Relaxed point defects in GeZnI4 (Cmcm)

Each is one defect in a periodic cell, named by the atoms that it adds and removes. Nearby atoms may have rearranged, and its site needn't be the most stable one. Unless it was free, the lattice is the bulk crystal's, which may come from another functional.

Ge in place of one Zn atom (Ge9I32Zn7, charge +1, atomic moments summing to 0.7 μB), relaxed in r2SCAN:
48
Lattice="-8.3446 0 8.7582 -8.3446 0 -8.7582 -8.3446 -12.0937 0" pbc="T T T"
I -10.452 -0.077 -6.568
I -12.517 -9.038 -4.453
I -8.342 -3.043 -4.48
I -16.689 -9.107 -4.364
Ge -8.348 -0.178 -4.4
Ge -12.392 -6.03 -4.34
I -12.496 -3.038 -4.289
I -18.804 -12.072 -2.191
I -14.579 -12.061 -2.196
I -10.459 -12.074 -2.195
Zn -20.854 -10.236 -2.199
Zn -12.509 -10.237 -2.197
I -18.73 -6.03 -2.212
I -14.653 -6.035 -2.212
I -10.384 -6.033 -2.178
I -6.307 -6.041 -2.174
Zn -16.685 -4.189 -2.214
Zn -8.337 -4.19 -2.187
I -16.689 -9.103 -0.055
Ge -12.639 -6.032 -0.05
I -4.161 -3.051 -0.076
I -12.534 -3.045 -0.074
Ge -16.69 -12.081 -0.004
I -8.348 -9.109 0.024
Ge -20.744 -6.035 -0.049
I -8.346 -2.986 0.042
Ge -16.694 -0.175 0.011
I -20.863 -9.032 0.052
I -12.521 -9.03 0.052
I -16.69 -3.03 0.073
Zn -16.699 -7.944 2.206
Ge -8.348 -7.697 2.207
I -18.717 -6.063 2.185
I -14.657 -6.073 2.188
I -6.195 -5.954 2.182
I -10.497 -5.941 2.178
Zn -12.489 -1.876 2.196
Zn -4.213 -1.885 2.192
I -14.588 -0.071 2.183
I -10.474 -0.022 2.187
I -6.214 -0.026 2.188
I -12.517 -9.033 4.305
I -8.344 -2.989 4.311
Ge -16.688 -12.077 4.379
Ge -12.642 -6.027 4.419
I -16.688 -9.093 4.472
I -12.538 -3.037 4.47
I -14.577 -12.064 6.564
